Relaxed surfaces of BeCdGe2As4 (I-42m)

Miller indices refer to the conventional cell with roughly a = 5.7 Å, c = 11.0 Å. A slab's termination, or an adsorbate's site, needn't be the most stable one. Unless it was free, the lattice is the bulk crystal's, which may come from another functional.

A (102) slab (24 As, 6 Be, 6 Cd and 12 Ge atoms), relaxed in r2SCAN+rVV10:
48
Lattice="5.6279 0 0 0 15.8413 0 0 0 24.5487" pbc="T T F"
As 1.75 8.086 6.836
As 1.06 4.258 7.128
As 1.385 11.757 7.244
As 1.244 15.646 7.223
Cd 2.429 2.076 7.629
Ge 2.494 6.085 7.798
Be 2.563 9.934 7.758
Ge 2.527 13.803 7.897
Cd 0.211 7.914 8.989
Be 0.118 0.034 9.207
As 4.167 9.906 9.225
As 4.491 13.971 9.219
As 4.406 1.857 9.295
Ge 0.05 11.817 9.297
Ge 0.064 3.945 9.357
As 4.214 5.93 9.524
As 1.31 0.077 11.13
Ge 2.908 1.943 11.282
As 1.656 4.075 11.261
As 1.569 7.772 11.268
Ge 2.891 9.831 11.339
Cd 2.864 13.862 11.277
Be 2.891 5.973 11.351
As 1.36 11.76 11.377
As 4.174 6.004 13.171
Ge 0.077 7.933 13.21
Be 0.077 11.791 13.197
Cd 0.05 3.902 13.272
As 4.383 9.991 13.281
As 4.47 13.689 13.288
Ge 0.094 15.821 13.267
As 4.124 1.846 13.419
As 1.4 11.834 15.025
Ge 2.878 13.819 15.192
As 1.592 0.065 15.253
Be 2.932 1.889 15.342
As 1.677 3.793 15.33
Ge 2.864 5.947 15.252
As 1.353 7.857 15.323
Cd 3.025 9.85 15.559
Ge 5.341 3.961 16.652
Be 5.377 7.829 16.791
Ge 5.307 11.679 16.75
Cd 5.243 15.688 16.92
As 4.058 2.117 17.326
As 4.199 6.007 17.305
As 3.874 13.505 17.421
As 4.564 9.678 17.713

A (001) slab (24 As, 6 Be, 6 Cd and 12 Ge atoms), relaxed in r2SCAN+rVV10 with the first 20 atoms held:
48
Lattice="7.959 0 0 0 7.959 0 0 0 31.1004" pbc="T T F"
Cd 0 0 12.763
Be 3.98 0 12.763
Be 0 3.98 12.763
Cd 3.98 3.98 12.763
As 2.191 0 14.109
As 5.768 0 14.109
As 1.788 3.98 14.109
As 6.171 3.98 14.109
Ge 1.99 1.99 15.55
Ge 5.969 1.99 15.55
Ge 1.99 5.969 15.55
Ge 5.969 5.969 15.55
As 0 1.788 16.991
As 3.98 2.191 16.991
As 3.98 5.768 16.991
As 0 6.171 16.991
Be 0 0 18.337
Cd 3.98 0 18.337
Cd 0 3.98 18.337
Be 3.98 3.98 18.337
Cd 3.98 0 5.62
Be 0 0 8.425
As 2.108 0 8.444
As 5.851 0 8.444
As 2.73 3.98 8.511
As 5.229 3.98 8.511
Ge 2.09 1.997 9.968
Ge 5.869 1.997 9.968
Ge 2.09 5.962 9.968
Ge 5.869 5.962 9.968
As 0 2.203 11.349
As 0 5.756 11.349
As 3.98 1.778 11.494
As 3.98 6.181 11.494
As 1.799 0 19.659
As 6.16 0 19.659
As 2.176 3.98 19.705
As 5.783 3.98 19.705
Ge 1.994 1.952 21.145
Ge 5.965 1.952 21.145
Ge 1.994 6.007 21.145
Ge 5.965 6.007 21.145
As 3.98 1.52 22.632
As 3.98 6.439 22.632
As 0 1.886 22.674
Be 0 3.98 22.66
As 0 6.073 22.674
Cd 3.98 3.98 23.123

A (114) slab (20 As, 5 Be, 5 Cd and 10 Ge atoms), relaxed in r2SCAN+rVV10 with the first 16 atoms held:
40
Lattice="7.959 0 0 3.9795 9.7164 0 0 0 24.8458" pbc="T T F"
Ge 1.99 3.228 10.769
Ge 5.969 3.228 10.769
As 6.171 5.685 10.808
As 9.747 5.685 10.808
As 3.98 9.024 11.755
Cd 3.98 6.457 11.91
Be 7.959 6.457 11.91
As 7.959 8.693 11.987
As 2.191 2.425 13.09
As 5.768 2.425 13.09
Ge 5.969 9.685 13.051
Ge 9.949 9.685 13.051
As 7.959 5.764 14.038
Be 3.98 3.197 14.193
Cd 7.959 3.197 14.193
As 3.98 5.434 14.269
As 7.959 6.212 6.977
As 3.98 5.791 7.102
Cd 7.959 3.86 7.812
Be 3.98 4.032 8.181
As 5.673 8.976 8.318
As 10.245 8.976 8.318
Ge 5.949 6.609 8.461
Ge 9.969 6.609 8.461
As 3.98 2.43 9.53
Cd 7.959 9.447 9.46
Be 3.98 9.615 9.625
As 7.959 2.155 9.682
Ge 6.023 6.378 15.366
Ge 9.895 6.378 15.366
As 5.821 8.845 15.396
As 10.097 8.845 15.396
Be 7.959 0.056 16.049
Cd 3.98 0.257 16.261
As 3.98 2.802 16.463
As 7.959 2.153 16.631
As 6.706 5.735 17.657
As 9.212 5.735 17.657
Ge 1.888 3.289 17.76
Ge 6.071 3.289 17.76

A (211) slab (20 As, 5 Be, 5 Cd and 10 Ge atoms), relaxed in r2SCAN+rVV10 with the first 14 atoms held:
40
Lattice="6.8484 0 0 -0.089 10.4994 0 0 0 26.2967" pbc="T T F"
As 3.319 6.04 10.982
Be 4.536 1.489 11.486
As 2.402 2.112 11.741
Ge 3.335 8.237 12.1
As 1.006 8.884 12.583
Cd 2.223 4.486 12.714
As 6.703 5.413 13.093
Ge 1.112 0.735 13.328
As 5.631 1.535 13.437
Be 6.759 7.483 13.941
As 4.625 8.106 14.197
Ge 5.648 3.732 14.555
As 3.319 4.379 15.038
Cd 4.447 10.48 15.169
As 3.116 7.552 7.473
Ge 5.03 6.145 7.773
As 1.841 3.905 7.894
Cd 4.323 3.498 8.024
As 1.115 0.263 8.246
Ge 2.928 9.523 8.834
Be 2.171 5.891 8.962
As 0.036 6.647 9.347
Ge 1.223 2.322 9.607
As 5.696 2.858 10.104
Cd 0.044 9.11 10.145
As 4.442 9.915 10.669
Ge 5.653 5.228 10.917
As 2.192 1.007 15.405
Ge 3.384 6.72 15.854
As 1.064 7.531 15.929
Be 2.22 2.937 16.45
As 0.05 3.661 16.705
Ge 1.286 9.805 16.881
Cd 6.308 6.152 17.48
As 5.825 10.21 17.511
Ge 5.358 1.981 17.562
As 3.961 6.862 18.189
Be 4.135 9.054 18.219
As 3.189 2.259 18.451
As 2.521 10.393 18.907

A (103) slab (32 As, 8 Be, 8 Cd and 16 Ge atoms), relaxed in r2SCAN+rVV10:
64
Lattice="5.6279 0 0 0 20.2314 0 0 0 26.7832" pbc="T T F"
As 3.984 1.938 7.254
Ge 5.57 3.941 7.61
Be 5.468 0.682 7.96
As 2.053 11.422 8.037
As 3.804 5.613 8.084
As 1.264 15.415 8.158
Ge 2.743 13.649 8.694
Cd 5.255 7.496 8.858
Cd 2.545 17.512 8.875
As 1.366 19.878 8.992
As 3.838 9.993 9.067
Ge 2.852 1.654 9.384
As 1.472 3.643 9.694
Ge 0.124 11.476 9.741
As 4.686 13.662 10.016
Be 2.813 5.424 10.099
Be 0.238 15.561 10.248
As 1.508 7.276 10.648
As 4.47 17.312 10.601
Ge 0.03 19.432 11.014
Ge 2.812 9.277 11.239
As 4.129 1.083 11.425
Cd 5.604 3.195 11.716
As 1.32 11.098 11.83
Cd 2.91 13.134 11.9
As 3.989 5.171 12.051
As 1.408 15.22 12.131
Ge 5.626 6.921 12.62
Ge 2.96 17.057 12.578
As 1.63 19.139 12.877
As 4.369 8.982 13.105
Be 2.813 0.777 13.195
Be 5.627 10.784 13.588
As 1.555 2.579 13.678
As 4.444 12.653 13.907
Ge 2.812 4.64 14.164
Ge 0.146 14.735 14.205
As 1.175 6.39 14.732
As 4.222 16.572 14.652
Cd 0.096 18.658 14.883
As 4.134 0.463 14.953
Cd 2.79 8.366 15.067
As 1.315 10.478 15.359
Ge 5.626 2.284 15.544
Ge 2.844 12.36 15.77
As 4.322 4.285 16.135
As 1.656 14.481 16.182
Be 3.052 16.231 16.535
Be 5.627 6.136 16.684
As 1.872 18.13 16.767
Ge 2.938 0.085 17.042
As 4.286 7.917 17.089
Ge 0.038 9.907 17.4
As 1.024 1.568 17.716
As 4.18 11.914 17.792
Cd 2.441 4.064 17.925
Cd 5.359 14.28 17.908
Ge 5.556 18.144 18.09
As 4.078 16.378 18.625
As 4.867 0.138 18.746
As 0.99 5.947 18.699
Be 2.654 10.879 18.823
Ge 2.756 7.619 19.173
As 1.17 9.623 19.529

A (100) slab (64 As, 16 Be, 16 Cd and 32 Ge atoms), relaxed in r2SCAN+rVV10:
128
Lattice="11.147 0 0 0 22.5115 0 0 0 25.3505" pbc="T T F"
As 0.832 1.924 7.192
As 10.368 3.822 7.231
As 0.933 7.607 7.179
As 10.298 9.309 7.184
As 0.887 18.857 7.413
As 0.883 13.208 7.583
As 10.467 14.941 7.647
As 10.406 20.555 7.593
Ge 8.279 13.68 8.146
Ge 8.234 19.325 8.175
Be 0.083 0.072 8.409
Be 0.075 5.773 8.373
Cd 6.418 6.499 8.5
Ge 8.414 8.239 8.452
Ge 2.819 8.683 8.474
Be 11.042 11.037 8.51
Ge 2.907 14.376 8.519
Be 0.097 16.914 8.534
Ge 2.839 20.015 8.461
Cd 4.818 10.496 8.626
Cd 4.843 21.783 8.595
Cd 4.926 16.23 8.698
Ge 2.263 2.705 8.912
Ge 8.899 3.035 8.906
As 9.713 0.999 9.74
As 9.741 12.393 9.731
As 9.708 18.022 9.72
As 6.976 4.198 9.826
As 1.43 4.708 9.778
As 9.85 6.787 9.796
As 1.4 10.141 9.82
As 7.042 15.19 9.803
As 6.981 20.873 9.807
As 1.349 21.4 9.834
As 4.162 1.528 9.861
As 4.25 7.185 9.885
As 7.002 9.684 9.906
As 4.199 12.751 9.917
As 1.398 15.743 9.908
As 4.126 18.43 9.897
Cd 0.011 2.834 11.117
Be 5.578 2.859 11.094
Be 5.676 13.997 11.138
Be 5.588 19.652 11.124
Be 5.611 8.441 11.209
Cd 0.039 8.455 11.234
Cd 11.124 13.987 11.231
Ge 8.31 16.743 11.214
Cd 11.056 19.687 11.175
Ge 8.391 5.632 11.324
Ge 8.351 11.174 11.289
Ge 8.199 22.411 11.282
Ge 2.778 0.084 11.361
Ge 2.959 5.724 11.356
Ge 2.799 11.347 11.361
Ge 2.787 17.027 11.388
As 6.839 1.545 12.423
As 6.881 18.333 12.445
As 4.269 4.063 12.51
As 4.288 9.765 12.502
As 6.969 12.753 12.541
As 4.265 15.363 12.456
As 4.198 20.957 12.484
As 6.957 7.175 12.557
As 1.3 1.349 12.82
As 9.836 4.316 12.789
As 1.424 6.94 12.824
As 9.824 9.961 12.847
As 9.829 15.613 12.82
As 9.777 21.278 12.801
As 1.299 12.495 12.912
As 1.25 18.204 12.88
Ge 8.346 19.632 13.903
Ge 8.349 2.722 13.954
Ge 2.836 8.551 14.029
Ge 8.531 13.94 14.006
Ge 2.778 14.126 13.951
Ge 2.611 19.853 14.008
Cd 5.483 0.054 14.09
Ge 2.737 2.896 14.056
Be 0.049 5.628 14.101
Cd 5.596 5.624 14.131
Ge 8.45 8.383 14.094
Cd 5.577 16.853 14.138
Be 0.008 0.068 14.181
Cd 5.67 11.192 14.171
Be 11.121 16.882 14.193
Be 11.09 11.185 14.27
As 9.723 1.321 15.422
As 1.414 4.403 15.424
As 9.806 6.847 15.418
As 9.718 18.2 15.433
As 6.924 20.842 15.42
As 6.962 3.918 15.516
As 1.413 9.916 15.502
As 4.203 12.93 15.473
As 6.992 15.024 15.543
As 1.393 15.579 15.452
As 4.158 18.734 15.498
As 1.403 21.37 15.51
As 4.117 1.655 15.595
As 4.24 7.318 15.551
As 9.721 12.448 15.573
As 7.051 9.581 15.661
Ge 3.29 16.757 16.383
Ge 7.806 17.043 16.372
Cd 10.404 3.553 16.714
Cd 0.738 13.323 16.745
Cd 10.401 20.457 16.691
Be 5.421 3.035 16.798
Cd 0.806 7.647 16.763
Be 5.828 8.111 16.815
Be 5.651 19.678 16.848
Ge 8.402 22.233 16.811
Ge 8.415 5.352 16.856
Ge 2.813 5.859 16.892
Ge 2.731 11.541 16.874
Be 5.465 14.118 16.886
Ge 2.631 0.399 17.173
Ge 8.498 10.911 17.226
As 4.835 21.667 17.709
As 6.402 0.875 17.788
As 4.746 10.402 17.838
As 6.288 12.134 17.752
As 4.702 4.745 18.135
As 4.723 15.98 18.093
As 6.389 17.84 18.086
As 6.537 6.415 18.154
